Relaxed point defects in ZrGeO4 (I41/amd)

Each is one defect in a periodic cell, named by the atoms that it adds and removes. Nearby atoms may have rearranged, and its site needn't be the most stable one. Unless it was free, the lattice is the bulk crystal's, which may come from another functional.

Ge in place of one O atom (Ge13O47Zr12, charge +2), loosely relaxed in r2SCAN:
72
Lattice="6.7122 -6.7122 0 3.3561 -3.3561 9.4133 -3.3561 -10.0684 3.1378" pbc="T T T"
Ge 3.31 -4.926 0.738
Zr 0.052 -1.844 0.738
O -0.031 -3.805 1.168
O 3.537 -6.315 1.905
O 3.358 -10.489 2.03
O 3.236 -3.787 2.041
Ge 5.427 -6.332 2.162
Zr 3.192 -8.499 2.384
Ge -0.019 -5.118 2.358
O -1.261 -8.362 2.562
O 1.201 -1.661 2.637
O 1.198 -8.354 2.672
O 5.375 -8.177 2.825
O 1.259 -11.845 3.553
O 5.424 -11.782 3.557
O -1.25 -11.68 3.558
O 1.238 -5.11 3.587
Zr 3.343 -11.824 3.939
Ge -0.07 -8.437 3.89
Ge 6.764 -8.413 3.957
Zr 3.272 -4.975 4.063
O 3.313 -13.937 4.213
O 3.218 -7.127 4.246
O 3.305 -9.679 4.274
Ge 4.331 -15.199 5.06
O 0.222 -9.672 5.115
O 6.669 -9.694 5.119
O -0.081 -7.153 5.128
O 6.79 -7.143 5.148
Zr 6.686 -11.775 5.515
Zr 0.028 -11.731 5.463
Ge 3.31 -8.39 5.469
O 2.08 -11.806 5.822
O 4.608 -11.81 5.827
O 2.075 -4.954 5.921
O 4.585 -4.904 5.889
O 4.603 -8.382 6.661
O 2.093 -8.345 6.732
O 1.956 -15.366 6.759
O 4.577 -14.921 6.801
Ge 3.342 -11.793 7.036
Zr 6.669 -8.388 7.045
Zr 0.018 -8.352 7.101
Ge 3.351 -4.932 7.139
O -0.054 -12.966 7.385
O 6.757 -12.982 7.427
O 6.694 -10.466 7.429
O -0.09 -10.448 7.36
O 3.355 -10.494 8.221
O 3.256 -13.015 8.281
O 3.402 -6.276 8.284
O 3.338 -3.72 8.453
Zr 3.341 -15.099 8.589
Ge -0.049 -11.693 8.582
Zr 3.334 -8.427 8.578
Ge 6.742 -11.722 8.654
O 5.438 -15.085 8.981
O 1.261 -8.365 8.978
O 5.415 -8.377 8.956
O 7.969 -8.377 8.984
O 5.421 -18.465 9.827
O 5.455 -11.769 9.849
O 1.218 -11.685 9.786
O 8 -11.77 9.902
Zr 3.328 -11.757 10.135
Ge 6.699 -15.05 10.177
O 3.304 -16.375 10.535
O 3.399 -13.835 10.534
O 3.384 -9.662 10.491
O 6.701 -16.323 11.373
Zr 6.682 -18.338 11.618
Ge 3.369 -15.103 11.735

Ge in place of one O atom (Ge13O47Zr12, charge +4), loosely relaxed in r2SCAN:
72
Lattice="6.7122 -6.7122 0 3.3561 -3.3561 9.4133 -3.3561 -10.0684 3.1378" pbc="T T T"
Zr 0.133 -1.888 0.647
Ge 3.293 -4.949 0.715
O 0.029 -3.837 1.104
Ge 5.473 -6.496 1.843
O 3.577 -6.367 1.825
O 3.354 -10.502 1.984
O 3.207 -3.809 2.025
Ge 0.032 -5.112 2.329
Zr 3.179 -8.499 2.37
O 1.204 -1.669 2.622
O -1.308 -8.498 2.675
O 1.189 -8.366 2.721
O 5.36 -8.169 2.819
O 5.495 -11.683 3.54
O -1.184 -11.739 3.57
O 1.28 -5.136 3.565
O 1.329 -11.8 3.7
Zr 3.46 -11.743 3.815
Ge -0.098 -8.401 3.935
Ge 6.754 -8.371 3.941
Zr 3.272 -4.996 3.986
O 3.475 -13.931 4.138
O 3.296 -7.114 4.205
O 3.263 -9.697 4.289
O -0.03 -9.665 5.148
O 6.735 -9.659 5.111
O -0.073 -7.12 5.132
O 6.766 -7.1 5.141
Ge 3.339 -8.361 5.445
Zr -0.032 -11.756 5.511
Zr 6.773 -11.751 5.51
Ge 3.225 -14.07 5.842
O 4.65 -11.773 5.809
O 4.684 -4.942 5.771
O 2.147 -4.974 5.875
O 2.281 -12.413 5.952
O 1.988 -15.262 6.385
O 4.627 -8.413 6.635
O 4.494 -14.869 6.746
O 2.084 -8.346 6.667
Zr 6.71 -8.411 7.029
Zr -0.004 -8.349 7.018
Ge 3.459 -4.946 7.049
Ge 3.502 -11.716 7.128
O 0.095 -10.494 7.342
O -0.076 -12.989 7.384
O 6.755 -12.985 7.409
O 6.729 -10.48 7.419
O 3.503 -6.287 8.199
O 3.42 -13.026 8.313
O 3.276 -10.46 8.259
O 3.407 -3.76 8.373
Zr 3.351 -8.389 8.538
Ge 0.007 -11.72 8.596
Ge 6.774 -11.739 8.651
Zr 3.47 -15.129 8.77
O 5.525 -15.183 8.94
O 5.435 -8.415 8.91
O 1.311 -8.312 8.923
O 8.016 -8.388 9.03
O 5.463 -18.428 9.827
O 1.267 -11.789 9.813
O 5.474 -11.76 9.85
O 8.052 -11.781 9.879
Ge 6.79 -15.089 10.139
Zr 3.343 -11.779 10.214
O 3.375 -9.703 10.518
O 3.438 -16.389 10.605
O 3.5 -13.872 10.591
O 6.805 -16.336 11.368
Zr 6.719 -18.402 11.642
Ge 3.488 -15.12 11.82

Ge in place of one O atom (Ge13O47Zr12, charge +6), loosely relaxed in r2SCAN:
72
Lattice="6.7122 -6.7122 0 3.3561 -3.3561 9.4133 -3.3561 -10.0684 3.1378" pbc="T T T"
O 4.881 -5.356 0.221
Zr 0.242 -1.963 0.645
Ge 3.166 -4.878 0.76
O 0.089 -3.88 1.094
Ge 4.943 -6.596 1.586
O 3.163 -6.371 1.853
O 3.514 -10.483 1.998
O 3.18 -3.778 2.079
Ge 0.081 -5.155 2.331
Zr 3.041 -8.566 2.464
O -1.29 -8.47 2.627
O 5.483 -8.059 2.56
O 1.248 -1.614 2.583
O 1.128 -8.396 2.77
O 5.286 -5.381 2.933
O 5.523 -11.756 3.514
O -1.115 -11.844 3.579
O 1.288 -5.119 3.615
O 1.385 -11.797 3.748
Zr 3.515 -11.777 3.85
Ge 6.761 -8.252 3.853
Ge -0.176 -8.373 3.975
Zr 3.275 -4.991 4.011
O 3.658 -13.988 4.119
O 3.354 -7.149 4.182
O 3.218 -9.721 4.304
O 6.659 -9.587 4.985
O 6.709 -7.041 5.106
O -0.103 -9.646 5.17
O -0.09 -7.098 5.172
Ge 3.283 -8.369 5.446
Zr 0.006 -11.727 5.55
Zr 6.774 -11.713 5.496
Ge 3.182 -14.213 5.763
O 4.664 -11.713 5.801
O 4.703 -4.961 5.761
O 2.166 -4.927 5.895
O 2.32 -12.56 5.969
O 4.57 -8.409 6.622
O 2.045 -8.353 6.676
O 4.416 -14.854 6.812
Zr 6.619 -8.376 6.859
Zr -0.022 -8.319 7.047
Ge 3.523 -11.796 7.124
Ge 3.487 -4.926 7.066
O -0.063 -12.974 7.41
O 6.812 -12.931 7.437
O 0.012 -10.473 7.377
O 6.704 -10.404 7.372
O 3.311 -10.489 8.218
O 3.487 -6.297 8.193
O 3.426 -13.012 8.397
O 3.525 -3.756 8.427
Zr 3.353 -8.433 8.517
Ge -0.056 -11.706 8.628
Ge 6.74 -11.645 8.622
Zr 3.512 -15.084 8.827
O 5.541 -8.318 8.791
O 1.346 -8.345 8.943
O 5.56 -15.1 8.955
O 1.252 -11.712 9.803
O 8.119 -11.419 9.794
O 5.423 -18.476 9.912
O 5.515 -11.841 9.872
Ge 6.824 -15.076 10.157
Zr 3.34 -11.782 10.196
O 3.494 -9.712 10.485
O 3.594 -16.428 10.631
O 3.509 -13.882 10.645
O 6.711 -16.321 11.383
Zr 6.789 -18.371 11.621
Ge 3.569 -15.151 11.847

Ge in place of one O atom (Ge13O47Zr12, charge -2), loosely relaxed in r2SCAN:
72
Lattice="6.7122 -6.7122 0 3.3561 -3.3561 9.4133 -3.3561 -10.0684 3.1378" pbc="T T T"
Zr 0.061 -1.927 0.723
Ge 3.541 -5.178 0.815
O 0.189 -3.939 1.096
Ge 5.474 -6.495 1.349
O 3.224 -10.466 2.025
O 3.397 -3.787 1.971
O 2.709 -6.19 2.179
Zr 3.439 -8.314 2.361
Ge 0.099 -5.127 2.395
O -1.318 -8.482 2.726
O 1.256 -8.434 2.71
O 1.246 -1.621 2.655
O 5.476 -9.011 2.76
O -1.223 -11.753 3.542
O 1.29 -11.78 3.569
O 5.486 -11.795 3.563
O 1.223 -4.804 3.699
Zr 3.4 -11.711 3.887
Ge -0.026 -8.412 3.91
Ge 6.689 -8.436 3.887
Zr 3.347 -5.001 3.901
O 3.483 -13.765 4.255
O 3.284 -9.622 4.278
O 3.605 -7.113 4.271
O 6.638 -7.077 5.012
O -0.011 -9.665 5.141
O 0.045 -7.112 5.094
O 6.786 -9.599 5.222
Zr 0.009 -11.794 5.469
Zr 6.73 -11.7 5.506
Ge 3.394 -8.369 5.493
Ge 3.23 -14.969 5.562
O 4.639 -11.625 5.843
O 4.629 -4.993 5.836
O 2.106 -11.756 5.854
O 2.122 -5.132 5.854
O 4.622 -15.035 6.686
O 4.643 -8.474 6.728
O 2.109 -8.32 6.679
O 2.127 -14.505 6.902
Zr -0.002 -8.381 7.024
Ge 3.38 -11.753 7.06
Zr 6.737 -8.341 7.079
Ge 3.395 -5.035 7.062
O -0.116 -12.975 7.385
O 6.611 -13.002 7.354
O 0.066 -10.465 7.391
O 6.907 -10.481 7.468
O 3.483 -6.364 8.224
O 3.612 -12.93 8.349
O 3.292 -10.483 8.271
O 3.362 -3.802 8.307
Zr 3.366 -15.04 8.604
Ge 6.749 -11.798 8.625
Ge 0.044 -11.729 8.602
Zr 3.454 -8.456 8.632
O 1.319 -8.357 8.946
O 5.492 -15.128 8.965
O 5.554 -8.541 8.991
O 5.486 -18.41 9.803
O 7.993 -12.242 9.774
O 1.308 -11.844 9.809
O 5.522 -11.61 9.866
Ge 6.775 -15.021 10.171
Zr 3.413 -11.775 10.223
O 3.208 -16.312 10.432
O 3.432 -13.852 10.561
O 3.284 -9.735 10.592
O 6.844 -16.315 11.364
Zr 6.641 -18.382 11.716
Ge 3.409 -15.16 11.742
O 4.553 -17.926 11.926

Ge in place of one O atom (Ge13O47Zr12, charge -4), loosely relaxed in r2SCAN:
72
Lattice="6.7122 -6.7122 0 3.3561 -3.3561 9.4133 -3.3561 -10.0684 3.1378" pbc="T T T"
Ge 4.788 -6.886 0.838
Ge 3.358 -5.086 0.798
Zr 0.053 -1.907 0.871
O 0.219 -3.924 1.145
O 3.447 -3.766 2.016
O 2.238 -5.916 2.169
O 2.95 -10.596 2.28
Zr 3.261 -8.552 2.38
Ge 0.421 -5.214 2.399
O 5.501 -8.76 2.75
O -1.355 -8.361 2.728
O 1.313 -1.781 2.721
O 1.17 -8.393 2.753
O 5.616 -11.888 3.495
O 1.252 -11.852 3.629
O -1.229 -11.765 3.587
Zr 3.465 -11.885 3.89
Ge 6.74 -8.438 3.928
Zr 3.352 -4.956 3.936
O 1.24 -4.54 3.857
Ge -0.111 -8.351 3.952
O 3.313 -13.99 4.216
O 3.41 -7.114 4.174
O 3.448 -9.709 4.388
O 6.803 -7.076 5.043
O -0.068 -9.637 5.14
O 0.086 -7.079 5.153
O 6.595 -9.561 5.252
Ge 3.469 -15.482 5.417
Zr 0.057 -11.76 5.469
Ge 3.37 -8.337 5.456
Zr 6.74 -11.655 5.576
O 4.643 -11.889 5.788
O 2.132 -11.735 5.835
O 4.657 -4.979 5.811
O 2.175 -4.973 5.95
O 2.124 -15.118 6.655
O 2.096 -8.338 6.656
O 4.595 -8.19 6.704
O 4.643 -14.877 6.762
Ge 3.412 -11.765 7.027
Zr -0.009 -8.275 7.102
Zr 6.675 -8.32 7.07
Ge 3.48 -4.933 7.128
O 0.131 -12.947 7.405
O -0.06 -10.431 7.367
O 6.507 -10.448 7.371
O 6.816 -12.9 7.453
O 3.446 -10.447 8.175
O 3.298 -12.957 8.306
O 3.358 -6.246 8.323
O 3.612 -3.672 8.336
Zr 3.417 -15.042 8.567
Ge 0.034 -11.664 8.594
Zr 3.375 -8.408 8.614
Ge 6.898 -11.633 8.773
O 1.303 -8.567 8.886
O 5.459 -8.353 8.934
O 5.534 -14.94 9.037
O 5.446 -18.509 9.769
O 5.416 -11.777 9.849
O 1.275 -11.676 9.814
O 7.698 -12.968 10.031
Ge 6.91 -14.724 10.185
Zr 3.377 -11.728 10.208
O 3.226 -16.244 10.42
O 3.239 -9.699 10.51
O 3.372 -13.794 10.607
O 6.874 -16.239 11.293
Zr 6.604 -18.265 11.666
Ge 3.405 -15.12 11.762
O 4.512 -17.891 11.897

Ge in place of one O atom (Ge13O47Zr12, charge +3, atomic moments summing to 0.8 μB), loosely relaxed in r2SCAN:
72
Lattice="6.7122 -6.7122 0 3.3561 -3.3561 9.4133 -3.3561 -10.0684 3.1378" pbc="T T T"
Ge 3.332 -4.94 0.724
Zr 0.097 -1.883 0.673
O 0.015 -3.841 1.119
Ge 5.564 -6.41 1.948
O 3.65 -6.322 1.872
O 3.364 -10.489 1.994
O 3.253 -3.79 2.022
Ge 0.01 -5.114 2.348
Zr 3.218 -8.475 2.361
O 1.215 -1.691 2.623
O -1.304 -8.514 2.685
O 1.207 -8.326 2.702
O 5.394 -8.159 2.807
O 1.301 -11.827 3.573
O -1.219 -11.711 3.556
O 5.47 -11.714 3.561
O 1.286 -5.136 3.558
Zr 3.388 -11.722 3.868
Ge -0.07 -8.398 3.921
Ge 6.778 -8.403 3.939
Zr 3.305 -4.984 3.98
O 3.41 -13.954 4.161
O 3.31 -9.64 4.235
O 3.325 -7.097 4.224
O 0.067 -9.663 5.118
O 6.75 -9.685 5.112
O -0.135 -7.133 5.139
O 6.727 -7.157 5.164
Zr 6.741 -11.763 5.51
Zr 0.021 -11.721 5.475
Ge 3.362 -8.363 5.451
O 2.109 -11.785 5.816
O 4.633 -11.679 5.819
O 4.656 -4.963 5.794
Ge 3.56 -14.11 5.913
O 2.13 -4.994 5.868
O 2.099 -15.223 6.482
O 4.622 -15.286 6.695
O 2.109 -8.361 6.676
O 4.631 -8.445 6.661
Zr 0.026 -8.397 7.041
Zr 6.71 -8.435 7.041
Ge 3.365 -11.723 7.057
Ge 3.422 -4.968 7.064
O -0.007 -12.993 7.383
O 6.69 -13.015 7.408
O 0.015 -10.484 7.372
O 6.767 -10.499 7.419
O 3.366 -13.057 8.245
O 3.473 -6.306 8.221
O 3.333 -10.505 8.288
O 3.378 -3.767 8.378
Ge 6.755 -11.762 8.642
Ge 0.005 -11.729 8.598
Zr 3.353 -8.433 8.566
Zr 3.43 -15.186 8.721
O 1.297 -8.351 8.94
O 5.439 -8.443 8.95
O 5.487 -15.126 8.977
O 8.005 -8.375 8.985
O 5.46 -18.439 9.824
O 1.266 -11.772 9.816
O 8.028 -11.817 9.873
O 5.472 -11.744 9.853
Ge 6.767 -15.084 10.161
Zr 3.35 -11.776 10.184
O 3.446 -13.866 10.537
O 3.34 -9.702 10.531
O 3.355 -16.398 10.566
O 6.789 -16.337 11.381
Zr 6.721 -18.394 11.653
Ge 3.413 -15.114 11.763

Ge in place of one O atom (Ge13O47Zr12, charge +1, atomic moments summing to 0.7 μB), loosely relaxed in r2SCAN:
72
Lattice="6.7122 -6.7122 0 3.3561 -3.3561 9.4133 -3.3561 -10.0684 3.1378" pbc="T T T"
Ge 3.33 -4.98 0.752
Zr 0.038 -1.825 0.758
O -0.071 -3.795 1.171
O 3.372 -10.474 2.043
O 3.295 -6.32 1.987
O 3.293 -3.785 2.016
Ge 5.421 -6.218 2.07
Zr 3.142 -8.467 2.423
Ge -0.01 -5.108 2.362
O -1.286 -8.349 2.51
O 1.215 -1.744 2.648
O 1.142 -8.407 2.722
O 5.398 -8.107 2.766
O 1.269 -11.862 3.541
O 5.426 -11.848 3.557
O -1.251 -11.655 3.562
O 1.232 -5.015 3.598
Zr 3.35 -11.868 3.941
Ge 6.74 -8.394 3.938
Ge -0.174 -8.425 3.951
Zr 3.273 -4.986 4.041
O 3.362 -14.011 4.178
O 3.342 -9.7 4.288
O 3.222 -7.139 4.284
Ge 4.349 -15.326 5.062
O 0.299 -9.691 5.128
O 6.615 -9.677 5.106
O 6.81 -7.132 5.135
O 0.133 -7.116 5.155
Zr 6.699 -11.775 5.521
Zr 0.038 -11.731 5.457
Ge 3.307 -8.416 5.487
O 2.1 -11.834 5.815
O 4.617 -11.841 5.826
O 2.083 -4.914 5.928
O 4.591 -4.917 5.886
O 4.603 -8.369 6.676
O 1.96 -15.355 6.752
O 4.621 -14.908 6.782
O 2.117 -8.381 6.77
Ge 3.355 -11.798 7.04
Zr 6.662 -8.378 7.043
Zr 0.039 -8.341 7.095
Ge 3.362 -4.931 7.141
O -0.015 -12.974 7.369
O 6.759 -12.977 7.45
O 6.657 -10.464 7.432
O -0.111 -10.448 7.351
O 3.372 -10.496 8.222
O 3.262 -13.017 8.284
O 3.394 -6.266 8.296
O 3.345 -3.715 8.454
Zr 3.346 -15.098 8.572
Ge -0.058 -11.7 8.56
Zr 3.349 -8.425 8.596
Ge 6.722 -11.713 8.667
O 7.928 -8.359 8.908
O 5.437 -15.074 8.983
O 1.262 -8.368 8.989
O 5.413 -8.344 8.97
O 5.413 -18.485 9.799
O 1.214 -11.672 9.755
O 5.438 -11.785 9.866
O 7.985 -11.741 9.899
Ge 6.695 -15.022 10.182
Zr 3.321 -11.762 10.161
O 3.287 -16.363 10.52
O 3.393 -13.843 10.527
O 3.411 -9.657 10.499
O 6.679 -16.314 11.362
Zr 6.68 -18.332 11.591
Ge 3.366 -15.104 11.735

Ge in place of one O atom (Ge13O47Zr12, charge +5, atomic moments summing to 0.7 μB), loosely relaxed in r2SCAN:
72
Lattice="6.7122 -6.7122 0 3.3561 -3.3561 9.4133 -3.3561 -10.0684 3.1378" pbc="T T T"
O 4.87 -5.278 0.123
Zr 0.206 -1.908 0.635
Ge 3.211 -4.927 0.76
O 0.07 -3.846 1.09
Ge 5.192 -6.547 1.568
O 3.339 -6.39 1.85
O 3.431 -10.493 1.991
O 3.137 -3.787 2.054
Ge 0.06 -5.118 2.325
Zr 3.119 -8.528 2.417
O -1.279 -8.5 2.648
O 1.204 -1.606 2.595
O 1.166 -8.371 2.745
O 5.352 -8.149 2.699
O 5.282 -5.299 3
O 5.513 -11.704 3.522
O -1.141 -11.777 3.575
O 1.281 -5.136 3.59
O 1.365 -11.823 3.738
Zr 3.495 -11.753 3.842
Ge 6.71 -8.3 3.869
Ge -0.12 -8.387 3.959
Zr 3.275 -5.008 3.984
O 3.649 -13.95 4.133
O 3.296 -7.127 4.212
O 3.234 -9.709 4.298
O 6.7 -9.612 5.031
O 6.711 -7.066 5.113
O -0.058 -9.654 5.167
O -0.084 -7.109 5.157
Ge 3.282 -8.37 5.448
Zr -0.028 -11.741 5.545
Zr 6.778 -11.728 5.494
O 4.705 -4.957 5.747
Ge 3.198 -14.167 5.784
O 4.663 -11.721 5.809
O 2.158 -4.953 5.881
O 2.307 -12.505 5.965
O 4.582 -8.406 6.618
O 2.052 -8.365 6.686
O 4.439 -14.855 6.801
Zr 6.633 -8.393 6.893
Zr -0.021 -8.333 7.041
Ge 3.482 -4.94 7.042
Ge 3.517 -11.768 7.13
O -0.086 -12.984 7.405
O 6.776 -12.95 7.424
O 0.024 -10.485 7.376
O 6.724 -10.426 7.387
O 3.319 -10.473 8.235
O 3.51 -6.292 8.187
O 3.42 -13.016 8.374
O 3.484 -3.755 8.382
Zr 3.355 -8.408 8.53
Ge -0.05 -11.719 8.629
Ge 6.75 -11.675 8.627
Zr 3.502 -15.1 8.813
O 5.524 -8.356 8.823
O 1.335 -8.313 8.941
O 5.549 -15.153 8.952
O 1.258 -11.733 9.803
O 8.083 -11.549 9.832
O 5.429 -18.458 9.91
O 5.491 -11.807 9.856
Ge 6.812 -15.083 10.153
Zr 3.35 -11.779 10.206
O 3.447 -9.695 10.495
O 3.551 -16.429 10.634
O 3.513 -13.885 10.626
O 6.754 -16.33 11.381
Zr 6.792 -18.382 11.64
Ge 3.545 -15.143 11.841

Ge in place of one O atom (Ge13O47Zr12, charge -1, atomic moments summing to 0.7 μB), loosely relaxed in r2SCAN:
72
Lattice="6.7122 -6.7122 0 3.3561 -3.3561 9.4133 -3.3561 -10.0684 3.1378" pbc="T T T"
Zr 0.072 -1.948 0.718
Ge 3.565 -5.175 0.819
O 0.095 -3.936 1.122
Ge 5.596 -6.436 1.166
O 3.207 -10.47 2.037
O 3.387 -3.809 1.975
O 2.913 -6.27 2.184
Zr 3.33 -8.384 2.401
Ge 0.047 -5.135 2.405
O -1.31 -8.474 2.704
O 1.238 -8.459 2.725
O 1.243 -1.687 2.657
O 5.413 -8.719 2.762
O -1.23 -11.741 3.545
O 1.278 -11.8 3.571
O 5.461 -11.713 3.577
O 1.227 -4.917 3.676
Zr 3.377 -11.706 3.904
Ge -0.048 -8.42 3.919
Ge 6.71 -8.428 3.908
Zr 3.344 -5.015 3.934
O 3.528 -13.736 4.247
O 3.269 -9.628 4.297
O 3.559 -7.123 4.3
O 6.662 -7.086 5.039
O -0.034 -9.671 5.142
O 0.02 -7.118 5.095
O 6.783 -9.621 5.205
Ge 3.305 -14.94 5.543
Zr 0.011 -11.805 5.462
Zr 6.726 -11.716 5.515
Ge 3.401 -8.376 5.518
O 2.105 -11.777 5.851
O 4.639 -11.616 5.855
O 2.117 -5.107 5.863
O 4.629 -4.969 5.86
O 4.635 -15.01 6.714
O 4.651 -8.477 6.749
O 2.116 -8.333 6.699
O 2.104 -14.695 6.858
Zr 0.011 -8.381 7.03
Ge 3.375 -11.737 7.06
Zr 6.745 -8.354 7.082
Ge 3.384 -5.021 7.076
O -0.088 -12.989 7.375
O 6.621 -12.999 7.358
O 0.067 -10.467 7.364
O 6.893 -10.481 7.48
O 3.476 -6.353 8.235
O 3.513 -12.952 8.324
O 3.305 -10.48 8.282
O 3.356 -3.768 8.301
Zr 3.361 -15.063 8.609
Ge 6.739 -11.799 8.635
Ge 0.041 -11.724 8.57
Zr 3.456 -8.456 8.645
O 5.491 -15.112 8.962
O 5.564 -8.516 9.022
O 1.322 -8.352 8.95
O 5.484 -18.375 9.768
O 7.963 -12.207 9.815
O 1.302 -11.804 9.787
O 5.485 -11.649 9.86
Ge 6.771 -14.998 10.159
Zr 3.396 -11.787 10.206
O 3.241 -16.325 10.454
O 3.427 -13.853 10.555
O 3.332 -9.748 10.609
O 6.86 -16.278 11.36
Zr 6.704 -18.308 11.609
Ge 3.397 -15.147 11.743
O 4.603 -18.006 11.921

Ge in place of one O atom (Ge13O47Zr12, charge -3, atomic moments summing to 0.7 μB), loosely relaxed in r2SCAN:
72
Lattice="6.7122 -6.7122 0 3.3561 -3.3561 9.4133 -3.3561 -10.0684 3.1378" pbc="T T T"
Ge 4.786 -6.877 0.769
Ge 3.281 -5.152 0.87
Zr 0.089 -1.899 0.866
O 0.205 -3.913 1.162
O 3.42 -3.785 2.021
O 2.214 -5.97 2.204
O 2.902 -10.596 2.276
Zr 3.223 -8.569 2.4
Ge 0.387 -5.212 2.408
O 5.469 -8.564 2.715
O -1.34 -8.367 2.704
O 1.305 -1.789 2.728
O 1.165 -8.43 2.753
O 5.59 -11.868 3.489
O 1.26 -11.909 3.637
O -1.224 -11.73 3.575
O 1.232 -4.537 3.848
Zr 3.453 -11.883 3.908
Ge 6.722 -8.404 3.926
Ge -0.117 -8.357 3.951
Zr 3.354 -4.96 3.966
O 3.335 -13.978 4.201
O 3.395 -7.115 4.188
O 3.452 -9.69 4.366
O -0.071 -9.644 5.131
O 0.083 -7.074 5.136
O 6.808 -7.069 5.065
O 6.543 -9.559 5.222
Ge 3.458 -15.461 5.414
Zr 0.059 -11.771 5.47
Ge 3.388 -8.335 5.471
Zr 6.73 -11.655 5.563
O 4.641 -11.874 5.79
O 2.137 -11.728 5.832
O 2.174 -4.956 5.945
O 4.673 -4.985 5.86
O 2.106 -15.141 6.663
O 2.104 -8.342 6.66
O 4.611 -8.194 6.72
O 4.638 -14.888 6.752
Ge 3.412 -11.763 7.032
Zr 6.697 -8.356 7.069
Zr -0.006 -8.275 7.092
Ge 3.462 -4.915 7.143
O -0.035 -10.423 7.341
O 0.144 -12.95 7.401
O 6.817 -12.904 7.443
O 6.518 -10.454 7.362
O 3.457 -10.449 8.186
O 3.305 -12.963 8.302
O 3.366 -6.235 8.329
O 3.513 -3.642 8.362
Zr 3.433 -15.051 8.577
Ge 0.042 -11.651 8.567
Zr 3.37 -8.404 8.615
Ge 6.889 -11.651 8.76
O 7.963 -8.149 8.818
O 1.303 -8.542 8.888
O 5.47 -8.318 8.949
O 5.535 -14.918 9.021
O 5.456 -18.457 9.736
O 1.286 -11.67 9.79
O 5.42 -11.767 9.853
O 7.689 -12.947 10.056
Ge 6.9 -14.693 10.173
Zr 3.384 -11.73 10.194
O 3.372 -16.3 10.482
O 3.237 -9.698 10.512
O 3.349 -13.809 10.59
O 6.876 -16.213 11.264
Zr 6.681 -18.199 11.607
Ge 3.429 -15.107 11.768
